Relaxed structures from a DFT study of interstitial H near the interface of Al2O3 on As-terminated In0.5Ga0.5As(001)

They can include metastable forms and reference structures, such as a clean host or a free molecule. Learned potentials proposed many of the starting structures, and made any amorphous part.

A periodic cell (Al116As112Ga48H9In48O162, net moment 1 μB), relaxed in HSE06:
495
Lattice="11.849 11.7451 0 -11.849 11.7451 0 -0.5169 -0.4714 31.2563" pbc="T T T"
As 4.043 4.798 0.137
As -10.88 12.441 0.237
As 0.959 12.444 0.236
As 7.955 13.792 0.236
As 4.177 16.45 0.198
As -3.68 7.664 0.294
As -3.7 19.46 0.279
As -1.217 4.758 0.393
H 5.233 5.718 0.362
As -3.771 13.159 0.359
As -1.145 16.545 0.415
H 5.283 17.477 0.386
As 0.643 6.413 0.48
As 0.699 18.221 0.492
As 3.481 9.329 0.612
As -8.309 9.356 0.632
As 9.631 9.669 0.648
As -2.123 9.533 0.684
H -2.914 14.322 0.806
In -6.032 14.58 1.348
In -5.987 8.694 1.55
In 5.806 8.689 1.536
In -0.023 2.711 1.563
Ga 2.695 11.444 1.613
Ga -9.123 11.475 1.619
In 0.028 14.46 1.595
In 5.749 14.663 1.669
Ga 8.545 11.721 1.754
Ga 2.615 5.718 1.902
Ga -2.815 5.86 1.897
In -0.043 8.504 1.913
Ga 2.67 17.447 1.906
Ga -2.815 17.632 1.872
In -0.122 20.329 1.882
Ga -2.999 11.471 2.001
As -7.627 13.076 2.931
As 4.151 13.033 3.017
As -4.449 16.023 2.989
As -4.451 4.364 3.135
As 10.109 13.101 3.117
As 4.22 7.161 3.172
As 7.264 10.138 3.198
As -1.604 13.077 3.243
As 4.23 18.93 3.177
As 1.445 4.079 3.285
As -4.543 10.071 3.292
As 1.455 10.083 3.318
As 1.469 15.846 3.309
As 1.435 21.854 3.285
As -1.664 7.23 3.528
As -1.678 19.003 3.506
In 5.688 11.634 4.643
In -6.151 11.662 4.604
Ga -8.932 14.435 4.636
Ga -3.127 14.526 4.581
Ga 8.718 14.535 4.604
In -6.076 17.373 4.602
Ga 2.861 8.597 4.702
In 11.623 11.58 4.658
Ga 2.898 14.443 4.698
In 5.742 17.445 4.697
Ga 2.837 20.366 4.681
In -0.091 5.591 4.787
Ga -3.153 8.665 4.829
Ga 8.672 8.718 4.765
In -0.139 11.545 4.772
In -0.098 17.369 4.773
As -7.676 10.148 6.123
As -10.378 13.004 6.096
As -4.494 13.064 6.084
As 7.345 13.064 6.095
As -7.626 15.921 6.136
As -4.544 18.9 6.12
As -1.789 4.192 6.178
As 1.488 7.137 6.178
As -4.534 7.161 6.205
As -1.762 10.128 6.238
As 4.172 10.128 6.159
As 10.069 10.153 6.198
As 1.502 13.011 6.182
As 4.211 15.933 6.179
As -1.795 15.953 6.15
As 1.483 18.902 6.172
In -0.124 2.73 7.584
Ga -3.14 5.701 7.645
Ga 2.841 5.66 7.606
In -0.137 8.607 7.64
In 5.761 8.643 7.622
In -6.104 8.684 7.635
Ga -9.053 11.562 7.625
Ga -3.142 11.621 7.621
Ga 8.702 11.621 7.62
In -6.052 14.488 7.638
In -0.147 14.496 7.592
Ga 2.82 17.423 7.621
Ga -3.146 17.469 7.605
In -0.156 20.377 7.612
Ga 2.826 11.554 7.679
In 5.798 14.488 7.657
As -4.496 4.247 9.126
As 1.44 4.225 9.066
As 4.17 7.15 9.071
As -1.769 7.171 9.11
As -10.416 10.098 9.099
As -4.494 10.147 9.094
As 1.442 10.088 9.122
As 7.356 10.131 9.083
As -7.672 13.03 9.101
As 4.195 13.031 9.136
As -1.753 13.058 9.075
As 10.101 13.052 9.071
As -4.496 16.004 9.098
As 1.427 15.981 9.077
As -1.778 18.929 9.087
As 4.162 18.911 9.072
Ga -3.093 2.781 10.544
In -0.187 5.662 10.549
Ga -9.042 14.521 10.547
Ga -3.102 14.54 10.534
In -0.202 17.425 10.544
In 5.731 5.706 10.578
Ga 2.804 8.584 10.563
Ga -3.131 8.681 10.573
Ga 8.719 8.68 10.572
In -12.017 11.58 10.551
In -6.072 11.585 10.602
In -0.168 11.584 10.552
In 5.795 11.568 10.613
Ga 2.801 14.527 10.554
In 5.723 17.46 10.578
Ga 2.791 20.342 10.555
As 1.389 7.131 12.015
As -4.531 7.201 12.015
As -7.648 10.037 12.001
As 4.208 10.029 12.009
As -10.449 13.099 11.999
As -4.466 13.121 12.024
As 1.399 13.1 12.002
As 7.392 13.11 12.033
As -4.529 18.944 12.016
As 1.381 18.885 12.011
As -1.743 4.187 12.062
As 4.149 4.226 12.066
As -1.75 10.149 12.052
As 10.1 10.145 12.053
As -1.75 15.939 12.056
As 4.145 15.976 12.068
Ga -9.039 11.571 13.322
Ga 2.812 11.569 13.321
Ga -3.175 5.689 13.415
Ga -3.176 17.435 13.42
Ga 2.696 5.647 13.509
In -0.165 8.632 13.499
Ga -3.072 11.707 13.498
Ga 8.784 11.701 13.508
In 5.811 14.559 13.549
Ga 2.689 17.397 13.506
In -0.168 20.377 13.505
In -0.145 2.764 13.612
In -6.082 8.622 13.595
In 5.772 8.616 13.603
In -0.151 14.515 13.607
In -6.036 14.561 13.553
As -10.415 10.226 14.826
As 1.436 10.225 14.824
As -7.691 12.984 14.804
As 4.156 12.983 14.804
As -1.86 7.132 14.869
As -4.433 10.249 14.898
As 7.421 10.244 14.905
As -1.859 18.874 14.877
As 4.025 18.858 14.944
As 4.027 7.109 14.951
As -4.531 4.397 15.054
As -4.529 16.141 15.061
As -1.698 1.324 15.16
As 1.401 4.224 15.155
As -1.703 13.071 15.153
As 1.396 15.969 15.153
Ga -8.992 8.849 16.291
Ga -3.053 8.763 16.314
Ga 8.799 8.759 16.323
Ga 2.858 8.85 16.295
In -6.212 11.529 16.374
In 5.64 11.53 16.373
Ga -9.052 14.253 16.432
Ga 2.792 14.252 16.431
Ga -3.137 2.925 16.471
In -0.313 5.779 16.481
Ga -3.136 14.666 16.476
In -0.314 17.519 16.49
In 5.53 5.704 16.582
In -11.919 11.495 16.621
In -0.072 11.499 16.614
In 5.527 17.453 16.576
As -5.267 7.968 17.513
As 0.746 7.975 17.503
As 6.585 7.963 17.516
As 0.751 19.715 17.503
H -3.413 12.065 17.744
H 8.433 12.072 17.741
As -9.71 12.301 17.795
As 2.131 12.301 17.797
As -4.523 13.099 17.765
As 7.323 13.106 17.761
As -7.267 15.245 17.778
As 4.57 15.255 17.776
As -1.199 9.458 17.92
As -7.158 9.587 17.867
As 4.697 9.587 17.87
As -1.192 21.198 17.927
As -1.863 4.519 18.247
As -1.862 16.258 18.259
H 1.061 7.675 18.953
H 1.072 19.419 18.953
Al 3.011 3.961 19.443
Al 3.003 15.712 19.446
O 1.41 4.67 19.746
O 9.602 11.511 19.735
O -4.971 5.919 19.835
O -2.25 11.522 19.752
O 1.402 16.42 19.762
O -4.968 17.647 19.835
Al -0.165 3.754 19.854
Al 6.919 7.849 19.911
Al -4.939 7.863 19.91
Al -0.172 15.504 19.879
O -0.006 1.966 19.956
Al -3.215 5.736 19.976
O -0.014 13.718 19.966
Al -3.216 17.459 19.991
Al -10.281 12.802 20.08
Al 1.556 12.805 20.084
O -4.913 9.634 20.193
O 6.943 9.622 20.187
Al -4.386 13.496 20.188
Al 7.461 13.495 20.186
O -7.328 12.116 20.313
O 4.522 12.112 20.314
O -3.082 7.511 20.404
O -3.077 19.234 20.409
Al -1.453 1.06 20.49
O -2.72 2.344 20.514
Al -3.525 10.691 20.522
Al 8.331 10.679 20.51
Al -1.455 12.813 20.512
O -2.728 14.095 20.535
O 3.822 5.176 20.56
Al -6.228 10.838 20.625
Al 5.625 10.83 20.608
O 3.817 16.927 20.561
Al 4.5 13.726 20.748
O -9.104 14.255 20.666
O 2.74 14.254 20.658
O 6.1 14.548 20.704
O -5.741 14.552 20.714
Al -7.342 13.728 20.753
Al -6.379 5.767 20.878
Al 5.476 5.755 20.881
O 7.124 11.918 20.939
Al 2.132 5.853 21.037
O -4.732 11.927 20.955
Al 2.126 17.6 21.047
O -6.406 7.532 21.089
O 5.454 7.521 21.087
O -10.722 11.632 21.282
O 1.099 11.64 21.286
O 2.634 7.535 21.397
O 2.625 19.279 21.408
O -0.703 3.874 21.578
O -3.101 4.979 21.602
O 0.394 6.399 21.579
O -0.703 15.611 21.61
O -3.112 16.709 21.623
O 0.385 18.138 21.608
Al -2.028 8.278 21.669
Al -2.015 19.999 21.667
O -0.326 8.899 21.844
O -0.316 20.639 21.85
O -2.729 9.909 21.893
O 9.13 9.884 21.874
Al -2.516 3.338 22.002
Al -7.717 8.337 22.009
Al 4.144 8.329 22
O 4.73 10.048 22.002
O -7.123 10.056 22.018
Al -2.525 15.071 22.036
O -1.354 0.748 22.267
O -1.369 12.519 22.294
O -5.608 5.14 22.4
Al 1.075 7.867 22.367
Al -11.211 10.407 22.364
Al 0.616 10.413 22.372
O -5.614 16.882 22.412
Al 1.074 19.604 22.392
O 1.985 4.769 22.489
O -7.428 14.41 22.494
O 4.416 14.419 22.488
Al -5.669 15.081 22.466
Al 6.18 15.085 22.453
O 1.993 16.526 22.504
Al 0.186 5.001 22.609
O 7.795 14.311 22.638
Al 0.193 16.738 22.641
Al 2.714 3.2 22.706
O -4.059 14.304 22.679
Al 2.716 14.957 22.72
Al -3.927 5.909 22.918
Al -3.934 17.649 22.936
O -2.596 7.197 22.989
O -9.93 9.406 23.029
O 1.909 9.414 23.02
O -2.574 18.917 22.992
Al -2.147 10.891 23.242
Al 9.73 10.865 23.213
Al -0.436 1.854 23.311
O 1.24 2.434 23.285
Al -0.435 13.625 23.327
O 1.24 14.199 23.292
Al -7.066 10.992 23.586
Al 4.786 10.996 23.562
O -1.748 3.006 23.654
O -7.759 7.737 23.714
O 4.101 7.732 23.706
O 5.888 12.51 23.737
O -1.753 14.767 23.692
O -0.469 10.745 23.826
O -5.969 12.498 23.792
O -0.446 22.489 23.815
O 8.465 11.78 24.005
Al 7.468 13.24 24.006
O 1.235 7.299 24.057
O -3.39 11.819 24.068
O -8.321 12.277 24.114
O 3.535 12.278 24.103
Al -4.413 13.27 24.078
O 1.23 19.051 24.092
O -4.781 7.052 24.232
O 7.086 7.075 24.227
O -0.423 5.188 24.289
O -5.734 14.897 24.32
O 6.119 14.91 24.305
O -0.404 16.928 24.328
O -3.533 4.866 24.377
O -5.737 10.014 24.375
O 6.123 10.031 24.355
Al 4.636 13.702 24.425
O -3.547 16.614 24.41
Al 2.571 8.578 24.536
O -2.84 9.472 24.522
O 9.044 9.45 24.515
Al -7.222 13.701 24.456
O 3.221 3.311 24.599
Al -3.08 7.749 24.619
Al -9.28 8.579 24.556
O 3.224 15.055 24.602
Al -3.045 19.474 24.624
Al -6.475 7.188 24.779
Al 5.388 7.187 24.772
O -8.102 9.982 24.847
O 3.755 9.985 24.828
Al -1.892 4.288 24.878
Al 7.704 10.458 24.943
Al -1.894 16.057 24.91
O -0.033 1.414 24.989
Al -4.17 10.482 24.972
O -0.009 13.163 24.99
Al -5.175 4.649 25.09
Al -5.177 16.359 25.13
Al 1.517 2.414 25.174
Al 1.537 14.151 25.191
O 5.115 5.482 25.271
Al 0.815 6.084 25.286
O 5.101 17.228 25.255
Al 0.818 17.841 25.331
Al -11.981 11.478 25.389
Al -0.137 11.491 25.393
Al -8.844 11.467 25.658
Al 3.017 11.464 25.654
Al 3.58 4.632 25.788
O 7.894 13.417 25.799
Al 3.59 16.364 25.801
O 2.474 5.932 25.905
O -10.501 10.756 25.936
O 1.346 10.774 25.933
O -4.02 13.408 25.905
O 2.479 17.661 25.945
O -2.327 7.028 25.969
Al -6.557 9.85 25.992
Al 5.31 9.86 25.966
O -2.268 18.736 25.957
O 0.966 3.723 26.187
O 4.941 13.732 26.249
O 0.994 15.443 26.227
O -6.54 8.09 26.308
O 5.316 8.106 26.292
O 2.205 8.468 26.287
O -9.411 13.071 26.253
O 2.465 13.064 26.268
O -6.924 13.77 26.294
O 2.221 20.196 26.312
O -1.991 3.457 26.43
O -1.524 11.837 26.488
O 10.326 11.801 26.477
O -2.01 15.208 26.456
Al -2.329 1.674 26.592
O 7.107 10.246 26.578
O -4.776 10.257 26.603
Al -2.364 13.43 26.625
Al 6.554 14.093 26.747
O 6.819 15.854 26.737
O -5.034 15.844 26.785
O 0.283 6.732 26.851
O -7.448 11.14 26.857
O 4.414 11.123 26.854
Al -5.333 14.092 26.901
O 0.303 18.46 26.921
Al -1.256 7.566 27.211
O -0.721 9.272 27.246
Al 1.122 9.583 27.323
Al -1.261 19.305 27.251
O -0.698 21.001 27.269
Al 1.138 21.313 27.342
O 3.423 3.89 27.436
Al 2.123 7.02 27.431
O 3.51 15.605 27.443
Al -8.406 13.818 27.514
Al 3.502 13.786 27.524
Al 2.155 18.748 27.47
Al 1.104 3.698 27.929
Al -6.637 7.624 28.044
Al 5.193 7.649 28.024
Al -1.24 10.839 27.976
Al 10.629 10.832 27.981
Al 1.108 15.403 27.964
O 3.805 6.585 28.201
Al 7.698 10.024 28.238
Al -2.158 3.714 28.288
Al -5.089 4.848 28.337
Al -4.199 10.047 28.265
Al -2.178 15.486 28.31
O 3.833 18.282 28.255
O -2.476 1.942 28.358
O -5.264 6.58 28.426
O 6.586 6.636 28.417
O 8.437 8.481 28.373
O -11.384 11.136 28.373
O 0.446 11.14 28.374
O -2.537 13.714 28.387
O 6.898 13.776 28.412
Al -5.117 16.648 28.351
O -3.515 8.498 28.453
O 1.806 2.15 28.585
O -0.499 4.128 28.648
O 1.759 8.473 28.63
Al 4.751 11.219 28.62
Al -7.122 11.272 28.615
O -5.014 13.874 28.624
O 1.849 13.876 28.607
O -3.382 4.921 28.743
O 1.646 5.355 28.65
O -2.825 11.138 28.678
O 9.05 11.125 28.702
O -0.502 15.852 28.659
O 1.689 17.023 28.705
O 1.795 20.21 28.655
O -1.514 6.787 28.805
O -7.126 9.179 28.755
O 4.699 9.185 28.761
O -3.408 16.689 28.775
O -1.501 18.501 28.837
Al 3.558 4.974 28.944
O -7.451 13.128 28.865
O 4.455 13.083 28.885
O -5.328 11.245 28.992
O 6.55 11.178 28.985
Al 3.616 16.638 28.965
Al -3.419 6.869 29.091
Al -3.402 18.628 29.107
O 2.972 11.047 29.161
O -8.87 11.055 29.175
Al -3.865 12.573 29.208
Al 7.992 12.553 29.186
O 5.429 15.841 29.202
O -6.519 15.966 29.152
Al -0.101 5.753 29.319
Al -10.304 12.22 29.341
Al 1.551 12.206 29.339
Al -0.075 17.473 29.331
Al -8.762 9.293 29.574
Al 3.051 9.288 29.559
Al 5.668 14.099 29.684
Al -6.398 14.257 29.752
H -2.36 9.464 30.521
H -2.336 21.161 30.471

A periodic cell (Al116As112Ga48H9In48O162, charge -1), relaxed in HSE06:
495
Lattice="11.849 11.7451 0 -11.849 11.7451 0 -0.5169 -0.4714 31.2563" pbc="T T T"
As 3.94 4.808 0.057
As 0.976 12.433 0.25
As 7.957 13.778 0.243
As 4.188 16.439 0.205
As -3.66 7.627 0.3
As -10.859 12.413 0.252
As -3.684 19.441 0.295
As -1.256 4.694 0.391
H 5.254 5.493 0.379
As -3.518 13.088 0.41
As -1.106 16.532 0.439
H 5.301 17.46 0.386
As 0.591 6.356 0.468
As 0.725 18.22 0.508
As 3.492 9.318 0.605
As -8.269 9.359 0.635
As -2.074 9.465 0.692
As 9.645 9.653 0.656
H -2.544 14.178 0.787
In -5.83 14.415 1.195
In -5.941 8.703 1.547
In 5.81 8.651 1.537
In 0.007 2.693 1.569
Ga 2.711 11.424 1.614
Ga -9.066 11.488 1.628
In 0.054 14.436 1.633
In 5.756 14.645 1.68
Ga 2.629 5.739 1.816
Ga 8.558 11.702 1.766
Ga -2.81 5.823 1.905
In -0.007 8.45 1.909
Ga 2.698 17.448 1.92
Ga -2.794 17.598 1.89
In -0.1 20.328 1.892
Ga -2.87 11.418 2.009
As -7.54 13.081 2.896
As 4.162 13.015 3.03
As -4.419 15.959 2.955
As 10.127 13.085 3.122
As -4.447 4.342 3.151
As 4.231 7.137 3.167
As 7.272 10.115 3.197
As 4.261 18.935 3.179
As 1.492 4.086 3.252
As 1.477 10.049 3.32
As -4.487 10.068 3.29
As -1.536 13.046 3.31
As 1.502 15.844 3.324
As 1.469 21.852 3.281
As -1.646 7.196 3.531
As -1.657 18.994 3.508
In -6.123 11.648 4.585
In 5.707 11.614 4.647
Ga -8.884 14.423 4.586
Ga -3.095 14.513 4.578
Ga 8.735 14.514 4.61
In -6.042 17.329 4.554
Ga 2.894 8.573 4.701
In 11.647 11.565 4.656
Ga 2.922 14.432 4.711
In 5.755 17.439 4.703
Ga 2.86 20.361 4.682
In -0.057 5.557 4.771
Ga -3.128 8.644 4.824
Ga 8.687 8.702 4.764
In -0.084 11.51 4.813
In -0.078 17.362 4.779
As -7.645 10.138 6.121
As -10.343 13 6.073
As -4.468 13.046 6.081
As 7.362 13.046 6.103
As -7.599 15.906 6.119
As -4.53 18.87 6.103
As -1.765 4.176 6.177
As -4.51 7.146 6.21
As 1.509 7.115 6.174
As 4.192 10.112 6.167
As 10.087 10.14 6.197
As 1.542 12.997 6.208
As -1.771 15.943 6.159
As 4.232 15.926 6.192
As 1.505 18.895 6.176
As -1.738 10.099 6.25
In -0.096 2.71 7.57
Ga 2.867 5.639 7.592
Ga -3.116 5.684 7.643
In -0.112 8.58 7.642
In 5.784 8.617 7.61
In -6.083 8.67 7.632
Ga -9.03 11.555 7.61
Ga -3.121 11.606 7.615
Ga 8.722 11.604 7.621
In -6.029 14.473 7.622
In -0.126 14.483 7.593
Ga 2.836 17.414 7.626
Ga -3.127 17.46 7.6
In -0.139 20.367 7.611
Ga 2.861 11.54 7.695
In 5.819 14.475 7.662
As -4.475 4.234 9.129
As 1.462 4.208 9.06
As 4.188 7.133 9.068
As -1.75 7.153 9.116
As -10.395 10.091 9.093
As -4.474 10.134 9.095
As 1.462 10.071 9.126
As 7.373 10.111 9.081
As -7.653 13.021 9.096
As -1.734 13.044 9.076
As 10.124 13.04 9.069
As -4.478 15.99 9.093
As 1.445 15.968 9.082
As -1.762 18.92 9.089
As 4.181 18.902 9.076
As 4.221 13.022 9.152
Ga -3.072 2.768 10.543
In -0.165 5.643 10.545
In -11.998 11.568 10.547
In -0.15 11.57 10.549
Ga -9.024 14.508 10.542
Ga -3.086 14.528 10.529
In -0.187 17.414 10.542
Ga 2.824 8.568 10.561
Ga -3.113 8.668 10.571
In -6.055 11.575 10.595
In 5.819 11.551 10.615
Ga 2.818 14.517 10.558
In -6.1 17.436 10.572
In 5.741 17.448 10.577
Ga 2.807 20.335 10.552
Ga -3.113 20.414 10.572
As 1.404 7.118 12.014
As -4.516 7.192 12.016
As -7.634 10.031 12
As 4.224 10.018 12.01
As -10.434 13.09 11.999
As -4.452 13.111 12.022
As 1.412 13.089 12.005
As 7.411 13.099 12.036
As -4.515 18.932 12.016
As 1.395 18.876 12.009
As -1.727 4.175 12.064
As 4.164 4.216 12.066
As -1.736 10.139 12.053
As 10.116 10.138 12.054
As -1.737 15.929 12.056
As 4.161 15.969 12.072
Ga -9.026 11.563 13.321
Ga 2.826 11.559 13.321
Ga -3.161 5.679 13.414
Ga -3.163 17.425 13.419
Ga 2.71 5.636 13.508
In -0.151 8.62 13.495
Ga -3.06 11.698 13.496
Ga 8.801 11.692 13.51
In 5.824 14.547 13.547
In -6.023 14.551 13.55
Ga 2.701 17.389 13.505
In -0.155 20.366 13.502
In -0.131 2.753 13.613
In -6.069 8.614 13.591
In 5.787 8.605 13.602
In -0.14 14.505 13.606
As -10.406 10.22 14.823
As 1.445 10.216 14.823
As -7.681 12.978 14.804
As 4.167 12.975 14.806
As -1.849 7.126 14.868
As -4.422 10.243 14.898
As 7.434 10.236 14.905
As -1.848 18.867 14.877
As 4.035 18.853 14.942
As 4.037 7.103 14.951
As -4.522 4.39 15.054
As -4.519 16.134 15.061
As -1.688 1.319 15.166
As 1.411 4.216 15.157
As -1.696 13.065 15.156
As 1.405 15.961 15.153
Ga -8.983 8.844 16.287
Ga -3.044 8.756 16.314
Ga 2.867 8.844 16.293
Ga 8.809 8.751 16.324
In -6.202 11.524 16.373
In 5.652 11.522 16.371
Ga -9.043 14.246 16.432
Ga 2.799 14.244 16.432
Ga -3.13 2.921 16.473
In -0.305 5.773 16.481
Ga -3.13 14.661 16.479
In -0.306 17.511 16.492
In 5.538 5.698 16.58
In -11.909 11.488 16.621
In -0.065 11.49 16.613
In 5.535 17.449 16.574
As -5.261 7.966 17.512
As 0.753 7.97 17.503
As 6.593 7.958 17.516
As 0.761 19.707 17.503
H 8.436 12.071 17.748
H -3.41 12.065 17.758
As -9.704 12.296 17.796
As 2.133 12.295 17.8
As -4.521 13.098 17.772
As 7.326 13.105 17.763
As -7.263 15.246 17.779
As 4.571 15.257 17.777
As -1.192 9.453 17.922
As -7.155 9.583 17.864
As 4.704 9.581 17.868
As -1.182 21.19 17.928
As -1.866 4.524 18.247
As -1.863 16.26 18.264
H 1.069 7.671 18.954
H 1.085 19.416 18.954
Al 3.011 3.961 19.441
Al 3 15.714 19.446
O 1.41 4.67 19.739
O 9.606 11.509 19.735
Al -0.166 3.756 19.85
O -4.975 5.926 19.837
O -2.247 11.525 19.755
O 1.399 16.424 19.764
O -4.968 17.647 19.837
Al 6.92 7.849 19.912
Al -4.943 7.869 19.911
Al -0.175 15.508 19.884
O -0.008 1.968 19.952
Al -3.219 5.743 19.977
O -0.018 13.723 19.965
Al -3.217 17.458 20
Al -10.282 12.805 20.077
Al 1.551 12.809 20.083
O -4.914 9.641 20.195
O 6.945 9.623 20.187
Al -4.39 13.502 20.197
Al 7.457 13.496 20.189
O -7.325 12.119 20.317
O 4.526 12.112 20.315
O -3.085 7.518 20.403
O -3.077 19.234 20.413
Al -1.454 1.062 20.489
O -2.724 2.345 20.512
Al -3.525 10.697 20.524
Al 8.334 10.679 20.51
Al -1.457 12.818 20.518
O -2.732 14.099 20.541
O 3.819 5.179 20.557
Al -6.226 10.844 20.638
Al 5.628 10.831 20.612
O 2.738 14.253 20.642
O 3.813 16.933 20.558
Al 4.492 13.726 20.749
O -9.106 14.254 20.654
O 6.094 14.547 20.703
O -5.746 14.555 20.72
Al -7.348 13.731 20.762
Al -6.384 5.774 20.878
Al 5.474 5.757 20.881
O 7.127 11.918 20.94
Al 2.13 5.857 21.029
O -4.73 11.931 20.963
Al 2.122 17.605 21.047
O -6.412 7.54 21.089
O 5.453 7.523 21.083
O -10.723 11.634 21.279
O 1.09 11.646 21.289
O 2.634 7.539 21.391
O 2.62 19.285 21.407
O -0.71 3.88 21.57
O -3.107 4.986 21.603
O 0.39 6.408 21.561
O -0.705 15.614 21.615
O -3.116 16.712 21.633
O 0.381 18.142 21.612
Al -2.033 8.286 21.671
Al -2.017 19.998 21.673
O -0.332 8.905 21.839
O -2.734 9.917 21.898
O 9.129 9.885 21.875
O -0.319 20.643 21.852
Al -2.522 3.343 21.998
Al -7.724 8.345 22.013
Al 4.144 8.33 22
O 4.73 10.048 22.003
O -7.125 10.062 22.025
Al -2.531 15.072 22.046
O -1.355 0.75 22.265
O -1.374 12.53 22.299
O -5.615 5.142 22.396
Al 1.072 7.874 22.356
Al -11.214 10.413 22.365
Al 0.605 10.419 22.377
O -5.62 16.887 22.412
Al 1.071 19.609 22.394
O 1.973 4.775 22.482
O -7.438 14.421 22.495
O 4.407 14.426 22.485
Al -5.674 15.087 22.472
Al 6.172 15.087 22.452
O 1.995 16.538 22.507
Al 0.174 5.014 22.596
O 7.789 14.315 22.635
Al 0.191 16.741 22.648
Al 2.709 3.214 22.724
O -4.064 14.308 22.688
Al 2.717 14.973 22.742
Al -3.936 5.914 22.92
Al -3.942 17.651 22.948
O -2.605 7.206 22.989
O -9.931 9.411 23.028
O 1.902 9.419 23.017
O -2.574 18.917 22.998
Al 9.727 10.863 23.218
Al -0.444 1.858 23.311
O 1.232 2.439 23.286
Al -2.164 10.896 23.256
Al -0.437 13.633 23.331
O 1.236 14.217 23.294
O -1.756 3.009 23.648
Al -7.074 11 23.596
Al 4.781 10.999 23.562
O -7.768 7.741 23.715
O 4.101 7.729 23.703
O 5.882 12.515 23.729
O -1.756 14.775 23.699
O -0.483 10.746 23.83
O -5.981 12.508 23.799
O -0.447 22.495 23.817
O 1.231 7.297 24.038
O 8.463 11.784 24.002
Al 7.463 13.244 24.005
O -3.4 11.837 24.081
O -8.328 12.286 24.118
O 3.531 12.281 24.104
Al -4.43 13.286 24.098
O 1.224 19.06 24.094
O -4.794 7.064 24.215
O 7.084 7.087 24.223
O -0.445 5.2 24.269
O -5.74 14.902 24.321
O 6.113 14.91 24.301
O -0.407 16.934 24.334
O -3.544 4.871 24.379
O -5.746 10.025 24.385
O 6.122 10.043 24.355
Al 4.633 13.702 24.431
O -3.556 16.617 24.423
Al 2.564 8.576 24.533
O -2.858 9.489 24.521
O 9.044 9.456 24.514
Al -7.231 13.712 24.47
O 3.213 3.327 24.599
Al -3.103 7.766 24.613
Al -9.286 8.588 24.561
O 3.224 15.06 24.607
Al -3.046 19.479 24.628
Al -6.483 7.19 24.777
Al 5.387 7.183 24.774
O 3.751 9.985 24.823
Al -1.9 4.29 24.876
O -8.112 9.99 24.851
Al 7.704 10.464 24.946
Al -1.898 16.062 24.921
O -0.048 1.422 24.99
Al -4.184 10.5 24.988
O -0.001 13.16 24.983
Al -5.182 4.642 25.097
Al 1.498 2.429 25.174
Al 1.533 14.15 25.198
Al -5.179 16.345 25.159
O 5.118 5.481 25.285
Al 0.806 6.079 25.267
O 5.098 17.229 25.256
Al 0.811 17.854 25.335
Al -11.985 11.484 25.393
Al -0.148 11.495 25.397
Al -8.852 11.479 25.664
Al 3.012 11.463 25.655
Al 3.57 4.645 25.801
O 7.887 13.415 25.799
Al 3.586 16.369 25.81
O 2.466 5.947 25.882
O -10.506 10.762 25.941
O 1.339 10.784 25.933
O -4.054 13.406 25.932
O 2.471 17.664 25.946
O -2.368 7.047 25.97
Al -6.568 9.853 26.005
Al 5.308 9.863 25.964
O -2.268 18.742 25.961
O 0.94 3.754 26.162
O -9.425 13.088 26.244
O 0.989 15.44 26.234
O -6.547 8.089 26.305
O 5.322 8.111 26.286
O 2.192 8.479 26.28
O 2.467 13.065 26.269
O 4.94 13.73 26.252
O -6.944 13.809 26.303
O 2.214 20.2 26.316
O -2 3.457 26.427
O 10.319 11.799 26.477
O -1.536 11.854 26.485
O -2.024 15.208 26.461
Al -2.333 1.675 26.592
O 7.109 10.244 26.579
O -4.794 10.262 26.614
Al -2.396 13.433 26.644
O 6.811 15.846 26.741
O 0.259 6.756 26.804
Al 6.551 14.085 26.757
O -5.031 15.836 26.809
O 4.413 11.125 26.85
O -7.455 11.155 26.855
O 0.299 18.466 26.924
Al -5.358 14.088 26.959
Al -1.271 7.577 27.191
O -0.739 9.287 27.231
Al 1.107 9.591 27.319
Al -1.267 19.307 27.265
O -0.701 21.003 27.278
O 3.35 3.914 27.448
Al 2.098 7.023 27.421
O 3.509 15.604 27.446
Al 1.135 21.32 27.353
Al -8.442 13.844 27.52
Al 3.498 13.785 27.531
Al 2.148 18.753 27.476
Al 1.113 3.735 27.909
Al -6.641 7.619 28.042
Al 5.188 7.653 28.018
Al -1.259 10.848 27.973
Al 10.626 10.835 27.986
Al 1.097 15.4 27.971
O 3.791 6.607 28.162
Al 7.698 10.018 28.241
Al -2.156 3.712 28.296
Al -5.091 4.84 28.342
Al -4.225 10.058 28.282
Al -2.192 15.489 28.321
O 3.827 18.277 28.253
O -2.478 1.939 28.357
O -5.272 6.57 28.421
O 6.578 6.64 28.424
O 8.442 8.475 28.373
O -11.389 11.142 28.375
O 0.428 11.149 28.372
O -2.557 13.724 28.399
O 6.896 13.772 28.421
Al -5.135 16.646 28.376
O -3.554 8.506 28.473
O 1.769 2.159 28.569
O -0.5 4.14 28.639
O 1.604 5.426 28.606
O 1.739 8.482 28.622
Al 4.745 11.21 28.619
Al -7.137 11.309 28.617
O 1.844 13.874 28.61
O -3.383 4.919 28.738
O -7.13 9.173 28.741
O -2.846 11.144 28.661
O 9.048 11.121 28.707
O -5.041 13.875 28.68
O -0.512 15.85 28.662
O 1.682 17.016 28.713
O 1.796 20.213 28.662
O -1.528 6.801 28.785
O 4.692 9.191 28.753
O -7.483 13.142 28.841
O -3.418 16.694 28.792
O -1.501 18.496 28.849
O 4.453 13.078 28.888
Al 3.537 5.031 28.973
O 6.547 11.171 28.983
O -5.351 11.255 29.012
Al 3.61 16.636 28.97
Al -3.429 6.871 29.088
O -6.558 15.977 29.13
Al -3.409 18.625 29.119
O 2.961 11.044 29.15
O -8.878 11.056 29.171
Al 7.99 12.548 29.191
Al -3.879 12.576 29.25
O 5.426 15.834 29.204
Al -0.118 5.771 29.313
Al -10.31 12.233 29.345
Al 1.542 12.201 29.343
Al -0.082 17.462 29.354
Al -8.753 9.297 29.574
Al 3.039 9.283 29.551
Al 5.664 14.094 29.694
Al -6.474 14.277 29.801
H -2.34 9.429 30.533
H -2.323 21.147 30.479
